Relaxed structures: P21/m Ir4Si5(001) on P2/c YTaO4(010)

4 cells of Ir4Si5(001) on 3 of YTaO4(010), with [010] along [101]; the film is strained by −0.4% and −5.0% in the plane and +1.8% along its normal. The learned potential PET-MAD placed the film on the substrate, for up to three pairs of terminations. DFT then relaxed up to 6 Å on each side of the interface, with the rest of the substrate held and the rest of the film rigid, and the same atoms of each slab alone.

The interface (32 Ir, 96 O, 40 Si, 24 Ta and 24 Y atoms), relaxed in r2SCAN+rVV10:
216
Lattice="-4.5068 5.2583 0 -10.8179 -5.2583 0 0 0 48" pbc="T T F"
O -9.09 -2.853 7.226
O -11.643 0.232 7.227
O -6.535 0.232 7.227
O -1.426 0.232 7.227
O -8.489 2.405 7.226
O -3.381 2.405 7.226
Y -10.368 -1.312 8.182
Y -5.26 -1.312 8.182
Y -4.659 3.946 8.182
Ta -8.116 -3.942 8.34
Ta -7.515 1.316 8.34
Ta -2.406 1.316 8.34
O -11.858 -2.706 9.087
O -6.75 -2.706 9.087
O -13.985 0.078 9.084
O -8.877 0.078 9.084
O -3.769 0.078 9.084
O -6.148 2.553 9.087
O -9.137 -2.571 9.89
O -11.598 -0.058 9.89
O -6.49 -0.058 9.89
O -1.382 -0.058 9.89
O -8.536 2.687 9.89
O -3.427 2.687 9.89
Ta -12.921 -1.315 10.585
Ta -7.813 -1.315 10.585
Ta -2.705 -1.315 10.585
Y -10.668 -3.943 10.938
Y -10.066 1.316 10.938
Y -4.958 1.316 10.938
O -11.749 -2.131 11.772
O -6.641 -2.131 11.772
O -14.095 -0.499 11.77
O -8.987 -0.499 11.77
O -3.879 -0.499 11.77
O -6.039 3.128 11.772
O -9.295 -3.151 12.675
O -11.438 0.522 12.675
O -6.33 0.522 12.675
O -1.222 0.522 12.675
O -8.694 2.107 12.675
O -3.585 2.107 12.675
Y -10.367 -1.315 13.502
Y -5.259 -1.315 13.502
Y -4.657 3.944 13.502
Ta -8.113 -3.944 13.889
Ta -7.512 1.315 13.889
Ta -2.404 1.315 13.889
O -11.89 -2.669 14.61
O -6.782 -2.669 14.61
O -13.951 0.04 14.61
O -8.843 0.04 14.61
O -3.735 0.04 14.61
O -6.181 2.59 14.61
O -9.144 -2.589 15.284
O -11.59 -0.04 15.284
O -6.481 -0.04 15.284
O -1.373 -0.04 15.284
O -8.542 2.669 15.284
O -3.434 2.669 15.284
Ta -12.921 -1.315 16.005
Ta -7.813 -1.315 16.005
Ta -2.704 -1.315 16.005
Y -10.667 -3.944 16.392
Y -10.066 1.315 16.392
Y -4.958 1.315 16.392
O -11.739 -2.107 17.219
O -6.631 -2.107 17.219
O -14.103 -0.522 17.219
O -8.994 -0.522 17.219
O -3.886 -0.522 17.219
O -6.03 3.151 17.219
O -9.295 -3.151 18.107
O -11.438 0.522 18.107
O -6.33 0.522 18.107
O -1.222 0.522 18.107
O -8.694 2.107 18.107
O -3.585 2.107 18.107
Y -10.367 -1.315 18.934
Y -5.259 -1.315 18.934
Y -4.657 3.944 18.934
Ta -8.113 -3.944 19.32
Ta -7.512 1.315 19.32
Ta -2.404 1.315 19.32
O -11.89 -2.669 20.041
O -6.782 -2.669 20.041
O -13.951 0.04 20.041
O -8.843 0.04 20.041
O -3.735 0.04 20.041
O -6.181 2.59 20.041
O -9.144 -2.589 20.716
O -11.59 -0.04 20.716
O -6.481 -0.04 20.716
O -1.373 -0.04 20.716
O -8.542 2.669 20.716
O -3.434 2.669 20.716
Ta -12.921 -1.315 21.437
Ta -7.813 -1.315 21.437
Ta -2.704 -1.315 21.437
Y -10.667 -3.944 21.823
Y -10.066 1.315 21.823
Y -4.958 1.315 21.823
O -11.739 -2.107 22.65
O -6.631 -2.107 22.65
O -14.103 -0.522 22.65
O -8.994 -0.522 22.65
O -3.886 -0.522 22.65
O -6.03 3.151 22.65
O -9.33 -3.214 23.509
O -11.486 0.489 23.474
O -6.285 0.586 23.543
O -8.632 2.141 23.493
O -1.238 0.546 23.59
O -3.601 2.085 23.628
Y -10.43 -1.342 24.329
Y -5.181 -1.283 24.352
Y -4.665 3.952 24.409
Ta -12.662 1.222 24.72
Ta -7.459 1.416 24.749
Ta -2.403 1.308 24.84
O -6.788 -2.701 25.313
O -8.828 0.071 25.32
O -11.928 -2.67 25.6
O -13.964 -0.018 25.562
O -3.697 0.043 25.638
O -6.171 2.672 25.591
O -9.221 -2.6 25.997
O -11.552 -0.066 26.066
O -6.403 -0.021 26.061
O -8.591 2.696 26.087
O -1.327 -0.056 26.163
O -3.471 2.701 26.261
Ta -7.808 -1.317 26.457
Ta -12.929 -1.33 27.031
Ta -2.669 -1.288 27.038
Y -10.057 1.296 27.017
Y -10.665 -3.914 27.239
Y -4.935 1.329 27.355
O -7 -2.243 27.907
O -8.686 -0.514 27.923
O -11.387 -1.918 28.114
O -13.346 0.302 28.115
O -6.843 2.259 28.109
O -4.163 -0.637 28.169
Si -1.34 -0.28 29.219
Si -7.793 -1.383 29.252
Si -3.194 2.904 29.414
Si -9.783 1.548 29.684
Si -11.05 -1.908 29.943
Si -13.3 0.554 29.884
Si -6.875 1.97 29.861
Si -4.419 -0.628 29.994
Ir -4.73 1.62 30.713
Ir -8.956 -2.563 30.816
Ir -1.741 1.589 30.771
Ir -8.24 0.283 30.947
Ir -4.17 4.465 30.901
Ir -6.183 -2.004 30.986
Ir -11.269 0.236 30.953
Ir -6.908 4.009 31.027
Si -10.504 -3.926 31.949
Si -12.842 -1.393 31.881
Si -8.574 2.558 31.946
Si -6.153 0.104 31.954
Si -9.522 -0.675 32.728
Si -2.945 0.652 32.659
Si -7.285 -3.28 32.765
Si -5.263 3.279 32.803
Ir -12.209 -3.07 33.661
Ir -9.387 -2.824 33.713
Ir -5.694 -1.768 33.746
Ir -14.475 -0.441 33.715
Ir -11.624 -0.226 33.703
Ir -7.922 0.887 33.73
Ir -5.005 1.09 33.689
Ir -7.395 3.775 33.757
Si -7.787 -1.292 34.642
Si -1.257 0.017 34.626
Si -10.041 1.317 34.629
Si -3.467 2.658 34.648
Si -11 -1.931 35.433
Si -4.464 -0.617 35.433
Si -13.253 0.698 35.433
Si -6.717 2.012 35.433
Ir -8.905 -2.361 36.516
Ir -2.369 -1.047 36.516
Ir -11.158 0.268 36.516
Ir -4.623 1.582 36.516
Ir -6.106 -2.146 36.553
Ir -8.359 0.484 36.553
Ir -1.824 1.798 36.553
Ir -4.077 4.427 36.553
Si -10.506 -3.887 37.175
Si -12.759 -1.258 37.175
Si -6.223 0.057 37.175
Si -8.477 2.686 37.175
Si -7.417 -3.41 38.2
Si -9.671 -0.781 38.2
Si -3.135 0.534 38.2
Si -5.388 3.163 38.2
Si -12.079 -2.953 38.934
Si -5.543 -1.638 38.934
Si -14.332 -0.323 38.934
Si -7.796 0.991 38.934
Ir -9.752 -3.232 39.298
Ir -12.005 -0.603 39.298
Ir -5.469 0.712 39.298
Ir -7.723 3.341 39.298
Ir -6.907 -2.821 40.378
Ir -9.161 -0.192 40.378
Ir -2.625 1.122 40.378
Ir -4.878 3.751 40.378
Si -11.179 -4.477 40.802
Si -13.432 -1.848 40.802
Si -6.897 -0.533 40.802
Si -9.15 2.096 40.802

The strained slab of P21/m Ir4Si5(001) alone (32 Ir and 40 Si atoms), relaxed in r2SCAN+rVV10:
72
Lattice="-4.5068 5.2583 0 -10.8179 -5.2583 0 0 0 25.6" pbc="T T F"
Si -7.828 -1.396 6.856
Si -1.257 -0.079 6.888
Si -3.237 2.849 7.387
Si -9.824 1.492 7.483
Si -11.015 -2.005 8.009
Si -13.29 0.676 8.006
Si -6.721 1.918 7.973
Si -4.457 -0.553 8.054
Ir -6.184 -1.989 8.648
Ir -8.222 0.283 8.619
Ir -1.716 1.584 8.632
Ir -11.222 0.144 8.745
Ir -6.908 4.053 8.724
Ir -4.185 4.533 8.685
Ir -8.914 -2.435 8.769
Ir -4.624 1.617 8.836
Si -8.552 2.602 9.719
Si -10.475 -3.876 9.834
Si -12.873 -1.369 9.77
Si -6.219 0.065 9.89
Si -9.47 -0.624 10.548
Si -2.936 0.673 10.54
Si -7.245 -3.246 10.552
Si -5.228 3.334 10.609
Ir -12.186 -3.035 11.517
Ir -5.619 -1.775 11.528
Ir -14.445 -0.4 11.541
Ir -11.591 -0.188 11.506
Ir -7.938 0.971 11.519
Ir -7.329 3.791 11.529
Ir -9.333 -2.78 11.583
Ir -5.033 1.128 11.59
Si -7.723 -1.233 12.46
Si -1.231 0.044 12.476
Si -10.035 1.333 12.484
Si -3.454 2.69 12.487
Si -10.975 -1.905 13.265
Si -4.439 -0.591 13.265
Si -13.228 0.724 13.265
Si -6.692 2.039 13.265
Ir -8.88 -2.335 14.347
Ir -2.344 -1.021 14.347
Ir -11.133 0.294 14.347
Ir -4.598 1.609 14.347
Ir -6.081 -2.119 14.384
Ir -8.334 0.51 14.384
Ir -1.798 1.824 14.384
Ir -4.052 4.454 14.384
Si -10.481 -3.861 15.006
Si -12.734 -1.231 15.006
Si -6.198 0.083 15.006
Si -8.452 2.712 15.006
Si -7.392 -3.384 16.032
Si -9.646 -0.755 16.032
Si -3.11 0.56 16.032
Si -5.363 3.189 16.032
Si -12.054 -2.926 16.765
Si -5.518 -1.612 16.765
Si -14.307 -0.297 16.765
Si -7.771 1.017 16.765
Ir -9.726 -3.206 17.129
Ir -11.98 -0.576 17.129
Ir -5.444 0.738 17.129
Ir -7.698 3.367 17.129
Ir -6.882 -2.795 18.21
Ir -9.136 -0.166 18.21
Ir -2.6 1.148 18.21
Ir -4.853 3.778 18.21
Si -11.154 -4.451 18.634
Si -13.407 -1.821 18.634
Si -6.872 -0.507 18.634
Si -9.125 2.122 18.634

The interface (32 Ir, 96 O, 40 Si, 24 Ta and 24 Y atoms), relaxed in r2SCAN+rVV10:
216
Lattice="-4.5068 5.2583 0 -10.8179 -5.2583 0 0 0 48" pbc="T T F"
O -9.09 -2.853 7.054
O -11.643 0.232 7.056
O -6.535 0.232 7.056
O -1.426 0.232 7.056
O -8.489 2.405 7.054
O -3.381 2.405 7.054
Y -10.368 -1.312 8.01
Y -5.26 -1.312 8.01
Y -4.659 3.946 8.01
Ta -8.116 -3.942 8.168
Ta -7.515 1.316 8.168
Ta -2.406 1.316 8.168
O -11.858 -2.706 8.915
O -6.75 -2.706 8.915
O -13.985 0.078 8.912
O -8.877 0.078 8.912
O -3.769 0.078 8.912
O -6.148 2.553 8.915
O -9.137 -2.571 9.718
O -11.598 -0.058 9.719
O -6.49 -0.058 9.719
O -1.382 -0.058 9.719
O -8.536 2.687 9.718
O -3.427 2.687 9.718
Ta -12.921 -1.315 10.413
Ta -7.813 -1.315 10.413
Ta -2.705 -1.315 10.413
Y -10.668 -3.943 10.767
Y -10.066 1.316 10.767
Y -4.958 1.316 10.767
O -11.749 -2.131 11.601
O -6.641 -2.131 11.601
O -14.095 -0.499 11.599
O -8.987 -0.499 11.599
O -3.879 -0.499 11.599
O -6.039 3.128 11.601
O -9.295 -3.151 12.504
O -11.438 0.522 12.504
O -6.33 0.522 12.504
O -1.222 0.522 12.504
O -8.694 2.107 12.504
O -3.585 2.107 12.504
Y -10.367 -1.315 13.331
Y -5.259 -1.315 13.331
Y -4.657 3.944 13.331
Ta -8.113 -3.944 13.717
Ta -7.512 1.315 13.717
Ta -2.404 1.315 13.717
O -11.89 -2.669 14.438
O -6.782 -2.669 14.438
O -13.951 0.04 14.438
O -8.843 0.04 14.438
O -3.735 0.04 14.438
O -6.181 2.59 14.438
O -9.144 -2.589 15.113
O -11.59 -0.04 15.113
O -6.481 -0.04 15.113
O -1.373 -0.04 15.113
O -8.542 2.669 15.113
O -3.434 2.669 15.113
Ta -12.921 -1.315 15.834
Ta -7.813 -1.315 15.834
Ta -2.704 -1.315 15.834
Y -10.667 -3.944 16.22
Y -10.066 1.315 16.22
Y -4.958 1.315 16.22
O -11.739 -2.107 17.047
O -6.631 -2.107 17.047
O -14.103 -0.522 17.047
O -8.994 -0.522 17.047
O -3.886 -0.522 17.047
O -6.03 3.151 17.047
O -9.295 -3.151 17.935
O -11.438 0.522 17.935
O -6.33 0.522 17.935
O -1.222 0.522 17.935
O -8.694 2.107 17.935
O -3.585 2.107 17.935
Y -10.367 -1.315 18.762
Y -5.259 -1.315 18.762
Y -4.657 3.944 18.762
Ta -8.113 -3.944 19.149
Ta -7.512 1.315 19.149
Ta -2.404 1.315 19.149
O -11.89 -2.669 19.87
O -6.782 -2.669 19.87
O -13.951 0.04 19.87
O -8.843 0.04 19.87
O -3.735 0.04 19.87
O -6.181 2.59 19.87
O -9.144 -2.589 20.544
O -11.59 -0.04 20.544
O -6.481 -0.04 20.544
O -1.373 -0.04 20.544
O -8.542 2.669 20.544
O -3.434 2.669 20.544
Ta -12.921 -1.315 21.265
Ta -7.813 -1.315 21.265
Ta -2.704 -1.315 21.265
Y -10.667 -3.944 21.652
Y -10.066 1.315 21.652
Y -4.958 1.315 21.652
O -11.739 -2.107 22.479
O -6.631 -2.107 22.479
O -14.103 -0.522 22.479
O -8.994 -0.522 22.479
O -3.886 -0.522 22.479
O -6.03 3.151 22.479
O -6.363 0.517 23.332
O -3.567 2.109 23.326
O -9.284 -3.16 23.429
O -11.441 0.492 23.4
O -1.176 0.6 23.413
O -8.699 2.085 23.39
Y -10.384 -1.33 24.212
Y -5.235 -1.309 24.151
Y -4.657 3.956 24.215
Ta -12.614 1.277 24.611
Ta -7.49 1.31 24.575
Ta -2.429 1.36 24.607
O -3.742 0.037 25.171
O -6.749 -2.688 25.264
O -8.793 -0.033 25.345
O -6.237 2.594 25.275
O -11.863 -2.617 25.406
O -13.888 0.027 25.379
O -6.353 -0.056 25.908
O -1.417 -0.098 25.949
O -3.481 2.708 25.869
O -8.625 2.65 26.048
O -9.097 -2.583 26.086
O -11.534 -0.079 26.069
Ta -7.639 -1.363 26.573
Ta -2.924 -1.191 26.724
Y -10.685 -4.033 26.927
Ta -12.809 -1.392 26.935
Y -9.994 1.081 27.135
Y -5.008 1.638 27.053
O -1.93 1.945 27.704
O -14.507 -0.785 27.777
O -3.957 -0.101 27.82
O -6.519 -2.271 27.852
O -8.224 -0.125 27.912
O -6.343 3.188 27.934
Si -12.252 -3.255 29.313
Si -5.671 -2.116 29.383
Si -14.084 -0.382 29.409
Si -7.596 0.483 29.422
Ir -11.833 -0.992 29.586
Ir -7.868 2.778 29.676
Ir -9.975 -3.335 29.807
Ir -5.245 0.12 29.835
Ir -2.691 0.824 30.934
Ir -4.726 3.429 30.904
Ir -6.972 -3.216 31.006
Ir -9.045 -0.725 30.955
Si -11.158 -4.767 31.233
Si -13.244 -2.052 31.269
Si -9.127 1.657 31.251
Si -6.721 -0.857 31.358
Si -11.408 -0.403 31.925
Si -7.197 3.51 31.878
Si -9.216 -3.036 32.079
Si -4.918 0.953 32.055
Si -8.371 0.047 33.044
Si -1.865 1.393 33.035
Si -4.085 4.044 33.031
Si -6.108 -2.562 33.073
Ir -8.489 2.238 33.631
Ir -10.542 -4.281 33.663
Ir -12.777 -1.677 33.659
Ir -9.999 -1.421 33.744
Ir -6.229 -0.342 33.688
Ir -3.392 -0.207 33.687
Ir -12.204 1.139 33.716
Ir -5.719 2.55 33.697
Si -7.867 -1.876 34.812
Si -1.331 -0.561 34.812
Si -10.121 0.753 34.812
Si -3.585 2.068 34.812
Si -11.071 -2.497 35.579
Si -4.535 -1.182 35.579
Si -13.324 0.132 35.579
Si -6.788 1.447 35.579
Ir -10.917 -4.665 36.507
Ir -13.17 -2.036 36.507
Ir -9.465 -0.958 36.486
Ir -6.635 -0.721 36.507
Ir -2.929 0.356 36.486
Ir -11.718 1.671 36.486
Ir -8.888 1.908 36.507
Ir -5.182 2.986 36.486
Si -9.313 -3.142 37.47
Si -11.567 -0.513 37.47
Si -5.031 0.802 37.47
Si -7.284 3.431 37.47
Si -6.017 -2.472 38.26
Si -8.27 0.158 38.26
Si -1.734 1.472 38.26
Si -3.988 4.101 38.26
Ir -10.46 -4.236 39.338
Ir -12.713 -1.607 39.338
Ir -9.915 -1.374 39.281
Ir -6.177 -0.293 39.338
Ir -3.379 -0.059 39.281
Ir -12.168 1.255 39.281
Ir -8.431 2.337 39.338
Ir -5.632 2.57 39.281
Si -7.799 -1.818 40.013
Si -1.263 -0.503 40.013
Si -10.052 0.811 40.013
Si -3.517 2.126 40.013
Si -11.129 -2.537 40.956
Si -4.593 -1.222 40.956
Si -13.382 0.092 40.956
Si -6.846 1.407 40.956

The strained slab of P21/m Ir4Si5(001) alone (32 Ir and 40 Si atoms), relaxed in r2SCAN+rVV10:
72
Lattice="-4.5068 5.2583 0 -10.8179 -5.2583 0 0 0 25.6" pbc="T T F"
Si -12.121 -3.423 6.936
Si -7.808 0.54 6.947
Si -5.173 -1.699 7.196
Si -14.041 -0.482 7.187
Ir -9.855 -3.428 7.505
Ir -11.834 -1.171 7.498
Ir -5.53 0.589 7.518
Ir -7.516 2.799 7.498
Ir -4.777 3.423 8.536
Ir -6.76 -3.041 8.566
Ir -9.12 -0.663 8.555
Ir -2.601 0.662 8.613
Si -11.073 -4.763 8.937
Si -13.306 -2.224 8.926
Si -6.76 -0.747 8.95
Si -9.014 1.726 8.909
Si -11.427 -0.387 9.645
Si -9.147 -3.028 9.673
Si -4.877 0.979 9.701
Si -7.129 3.521 9.663
Si -6.076 -2.519 10.702
Si -8.373 0.062 10.68
Si -1.815 1.387 10.703
Si -4.065 4.033 10.676
Ir -10.498 -4.295 11.312
Ir -12.76 -1.674 11.303
Ir -6.23 -0.32 11.321
Ir -12.183 1.182 11.336
Ir -8.465 2.254 11.309
Ir -9.954 -1.442 11.37
Ir -3.404 -0.152 11.354
Ir -5.667 2.529 11.377
Si -7.842 -1.867 12.465
Si -1.306 -0.552 12.465
Si -10.095 0.762 12.465
Si -3.559 2.077 12.465
Si -11.045 -2.488 13.232
Si -4.51 -1.173 13.232
Si -13.299 0.141 13.232
Si -6.763 1.456 13.232
Ir -9.439 -0.949 14.139
Ir -2.903 0.366 14.139
Ir -11.692 1.68 14.139
Ir -5.157 2.995 14.139
Ir -10.891 -4.656 14.16
Ir -13.145 -2.027 14.16
Ir -6.609 -0.712 14.16
Ir -8.862 1.917 14.16
Si -9.288 -3.133 15.123
Si -11.541 -0.504 15.123
Si -5.005 0.811 15.123
Si -7.259 3.44 15.123
Si -5.991 -2.463 15.913
Si -8.244 0.167 15.913
Si -1.709 1.481 15.913
Si -3.962 4.11 15.913
Ir -9.889 -1.365 16.934
Ir -3.353 -0.05 16.934
Ir -12.142 1.265 16.934
Ir -5.607 2.579 16.934
Ir -10.434 -4.227 16.991
Ir -12.687 -1.598 16.991
Ir -6.152 -0.283 16.991
Ir -8.405 2.346 16.991
Si -7.773 -1.809 17.666
Si -1.238 -0.494 17.666
Si -10.027 0.82 17.666
Si -3.491 2.135 17.666
Si -11.103 -2.528 18.609
Si -4.567 -1.213 18.609
Si -13.356 0.101 18.609
Si -6.821 1.416 18.609

The interface (32 Ir, 96 O, 40 Si, 24 Ta and 24 Y atoms), relaxed in r2SCAN+rVV10:
216
Lattice="-4.5068 5.2583 0 -10.8179 -5.2583 0 0 0 48" pbc="T T F"
O -9.09 -2.853 7.123
O -11.643 0.232 7.124
O -6.535 0.232 7.124
O -1.426 0.232 7.124
O -8.489 2.405 7.123
O -3.381 2.405 7.123
Y -10.368 -1.312 8.079
Y -5.26 -1.312 8.079
Y -4.659 3.946 8.079
Ta -8.116 -3.942 8.237
Ta -7.515 1.316 8.237
Ta -2.406 1.316 8.237
O -11.858 -2.706 8.984
O -6.75 -2.706 8.984
O -13.985 0.078 8.981
O -8.877 0.078 8.981
O -3.769 0.078 8.981
O -6.148 2.553 8.984
O -9.137 -2.571 9.787
O -11.598 -0.058 9.787
O -6.49 -0.058 9.787
O -1.382 -0.058 9.787
O -8.536 2.687 9.787
O -3.427 2.687 9.787
Ta -12.921 -1.315 10.482
Ta -7.813 -1.315 10.482
Ta -2.705 -1.315 10.482
Y -10.668 -3.943 10.835
Y -10.066 1.316 10.835
Y -4.958 1.316 10.835
O -11.749 -2.131 11.669
O -6.641 -2.131 11.669
O -14.095 -0.499 11.668
O -8.987 -0.499 11.668
O -3.879 -0.499 11.668
O -6.039 3.128 11.669
O -9.295 -3.151 12.572
O -11.438 0.522 12.572
O -6.33 0.522 12.572
O -1.222 0.522 12.572
O -8.694 2.107 12.572
O -3.585 2.107 12.572
Y -10.367 -1.315 13.399
Y -5.259 -1.315 13.399
Y -4.657 3.944 13.399
Ta -8.113 -3.944 13.786
Ta -7.512 1.315 13.786
Ta -2.404 1.315 13.786
O -11.89 -2.669 14.507
O -6.782 -2.669 14.507
O -13.951 0.04 14.507
O -8.843 0.04 14.507
O -3.735 0.04 14.507
O -6.181 2.59 14.507
O -9.144 -2.589 15.181
O -11.59 -0.04 15.181
O -6.481 -0.04 15.181
O -1.373 -0.04 15.181
O -8.542 2.669 15.181
O -3.434 2.669 15.181
Ta -12.921 -1.315 15.902
Ta -7.813 -1.315 15.902
Ta -2.704 -1.315 15.902
Y -10.667 -3.944 16.289
Y -10.066 1.315 16.289
Y -4.958 1.315 16.289
O -11.739 -2.107 17.116
O -6.631 -2.107 17.116
O -14.103 -0.522 17.116
O -8.994 -0.522 17.116
O -3.886 -0.522 17.116
O -6.03 3.151 17.116
O -9.295 -3.151 18.004
O -11.438 0.522 18.004
O -6.33 0.522 18.004
O -1.222 0.522 18.004
O -8.694 2.107 18.004
O -3.585 2.107 18.004
Y -10.367 -1.315 18.831
Y -5.259 -1.315 18.831
Y -4.657 3.944 18.831
Ta -8.113 -3.944 19.218
Ta -7.512 1.315 19.218
Ta -2.404 1.315 19.218
O -11.89 -2.669 19.939
O -6.782 -2.669 19.939
O -13.951 0.04 19.939
O -8.843 0.04 19.939
O -3.735 0.04 19.939
O -6.181 2.59 19.939
O -9.144 -2.589 20.613
O -11.59 -0.04 20.613
O -6.481 -0.04 20.613
O -1.373 -0.04 20.613
O -8.542 2.669 20.613
O -3.434 2.669 20.613
Ta -12.921 -1.315 21.334
Ta -7.813 -1.315 21.334
Ta -2.704 -1.315 21.334
Y -10.667 -3.944 21.721
Y -10.066 1.315 21.721
Y -4.958 1.315 21.721
O -11.739 -2.107 22.548
O -6.631 -2.107 22.548
O -14.103 -0.522 22.548
O -8.994 -0.522 22.548
O -3.886 -0.522 22.548
O -6.03 3.151 22.548
O -1.22 0.523 23.406
O -3.569 2.123 23.388
O -9.272 -3.129 23.502
O -11.439 0.509 23.505
O -6.359 0.497 23.461
O -8.708 2.107 23.487
Y -4.669 3.943 24.246
Y -10.354 -1.311 24.296
Y -5.259 -1.314 24.29
Ta -2.412 1.313 24.6
Ta -8.101 -3.937 24.696
Ta -7.512 1.309 24.674
O -11.907 -2.64 25.329
O -3.703 0.021 25.262
O -6.214 2.605 25.293
O -6.801 -2.651 25.395
O -13.92 0.024 25.353
O -8.833 0.011 25.394
O -1.299 -0.025 26.022
O -3.512 2.667 25.982
O -6.43 -0.034 26.133
O -9.182 -2.59 26.221
O -11.561 -0.05 26.228
O -8.572 2.674 26.192
Ta -12.971 -1.372 26.737
Ta -7.799 -1.293 26.846
Ta -2.663 -1.266 26.791
Y -4.947 1.355 27.148
Y -10.698 -3.988 27.161
Y -10.046 1.333 27.217
O -12.249 -2.598 27.944
O -14.119 -0.519 27.93
O -3.488 -0.088 27.907
O -6.079 3.07 27.92
O -6.721 -2.239 28.028
O -8.659 -0.173 28.051
Ir -12.275 -2.944 30.111
Ir -5.888 -1.678 30.09
Ir -14.437 -0.478 30.091
Ir -7.974 0.671 30.087
Si -5.524 0.751 30.14
Si -9.82 -3.228 30.236
Si -8.111 3.039 30.243
Si -11.931 -0.455 30.259
Si -3.797 2.428 30.81
Si -8.148 -1.619 30.945
Si -1.354 -0.036 30.914
Si -10.25 1.188 30.959
Si -4.884 -0.899 32.015
Si -7.111 1.583 32.014
Si -11.377 -2.227 32.086
Si -13.635 0.347 32.057
Ir -7.232 3.826 32.438
Ir -9.27 -2.743 32.748
Ir -11.504 -0.02 32.728
Ir -4.966 1.302 32.655
Ir -6.488 -2.407 32.797
Ir -8.659 0.049 32.795
Ir -2.14 1.435 32.756
Ir -4.446 4.122 32.766
Si -10.882 -4.235 33.813
Si -13.152 -1.607 33.796
Si -6.561 -0.257 33.827
Si -8.86 2.324 33.755
Si -7.562 -3.534 34.611
Si -9.822 -0.913 34.616
Si -3.279 0.399 34.577
Si -5.546 3.044 34.584
Ir -9.672 -3.083 35.526
Ir -5.972 -2.005 35.54
Ir -11.926 -0.454 35.526
Ir -8.225 0.624 35.54
Ir -5.39 0.86 35.526
Ir -1.69 1.939 35.54
Ir -7.643 3.49 35.526
Ir -3.943 4.568 35.54
Si -8.077 -1.559 36.476
Si -1.542 -0.245 36.476
Si -10.331 1.07 36.476
Si -3.795 2.384 36.476
Si -11.289 -2.174 37.279
Si -4.753 -0.859 37.279
Si -13.542 0.455 37.279
Si -7.007 1.77 37.279
Ir -9.204 -2.618 38.312
Ir -6.418 -2.42 38.32
Ir -11.457 0.012 38.312
Ir -8.671 0.209 38.32
Ir -4.921 1.326 38.312
Ir -2.136 1.524 38.32
Ir -7.175 3.955 38.312
Ir -4.389 4.153 38.32
Si -10.833 -4.176 38.976
Si -13.086 -1.547 38.976
Si -6.551 -0.233 38.976
Si -8.804 2.396 38.976
Si -7.618 -3.589 40.186
Si -9.871 -0.96 40.186
Si -3.336 0.355 40.186
Si -5.589 2.984 40.186
Ir -10.029 -3.472 40.929
Si -12.406 -3.242 40.874
Si -5.871 -1.927 40.874
Ir -12.283 -0.843 40.929
Si -14.66 -0.613 40.874
Ir -5.747 0.471 40.929
Si -8.124 0.702 40.874
Ir -8 3.101 40.929

The strained slab of P21/m Ir4Si5(001) alone (32 Ir and 40 Si atoms), relaxed in r2SCAN+rVV10:
72
Lattice="-4.5068 5.2583 0 -10.8179 -5.2583 0 0 0 24" pbc="T T F"
Si -12.157 -0.652 6.516
Ir -12.501 -3.009 6.627
Ir -5.686 -1.95 6.643
Ir -14.548 -0.725 6.644
Si -5.766 0.505 6.642
Si -10.241 -3.623 6.748
Ir -8.132 0.998 6.665
Si -7.772 3.383 6.663
Si -10.481 0.966 7.307
Si -3.999 2.197 7.343
Si -1.582 -0.247 7.389
Si -7.949 -1.423 7.474
Si -11.52 -2.302 8.544
Si -13.726 0.178 8.549
Si -4.942 -1.084 8.569
Si -7.187 1.639 8.598
Ir -9.365 -2.839 8.986
Ir -11.593 -0.117 9.225
Ir -5.078 1.094 9.224
Ir -7.316 3.846 9.244
Ir -6.565 -2.593 9.306
Ir -8.806 0.048 9.291
Ir -2.301 1.419 9.294
Ir -4.493 3.901 9.298
Si -11.005 -4.363 10.26
Si -13.224 -1.697 10.334
Si -6.716 -0.407 10.303
Si -8.958 2.245 10.311
Si -7.692 -3.64 11.117
Si -9.926 -1.028 11.1
Si -3.394 0.304 11.12
Si -5.649 2.919 11.121
Ir -9.787 -3.196 12.04
Ir -12.04 -0.567 12.04
Ir -5.504 0.748 12.04
Ir -7.758 3.377 12.04
Ir -6.086 -2.118 12.055
Ir -8.34 0.512 12.055
Ir -1.804 1.826 12.055
Ir -4.058 4.455 12.055
Si -8.192 -1.672 12.991
Si -1.656 -0.357 12.991
Si -10.445 0.957 12.991
Si -3.909 2.272 12.991
Si -11.403 -2.286 13.794
Si -4.868 -0.972 13.794
Si -13.657 0.343 13.794
Si -7.121 1.657 13.794
Ir -9.318 -2.73 14.826
Ir -6.532 -2.533 14.835
Ir -11.571 -0.101 14.826
Ir -8.786 0.097 14.835
Ir -5.036 1.214 14.826
Ir -2.25 1.411 14.835
Ir -7.289 3.843 14.826
Ir -4.503 4.04 14.835
Si -10.947 -4.289 15.49
Si -13.201 -1.66 15.49
Si -6.665 -0.345 15.49
Si -8.918 2.284 15.49
Si -7.732 -3.702 16.701
Si -9.986 -1.072 16.701
Si -3.45 0.242 16.701
Si -5.704 2.871 16.701
Ir -10.144 -3.585 17.443
Si -5.985 -2.04 17.389
Ir -12.397 -0.956 17.443
Ir -5.862 0.359 17.443
Si -8.238 0.589 17.389
Si -1.703 1.904 17.389
Ir -8.115 2.988 17.443
Si -3.956 4.533 17.389
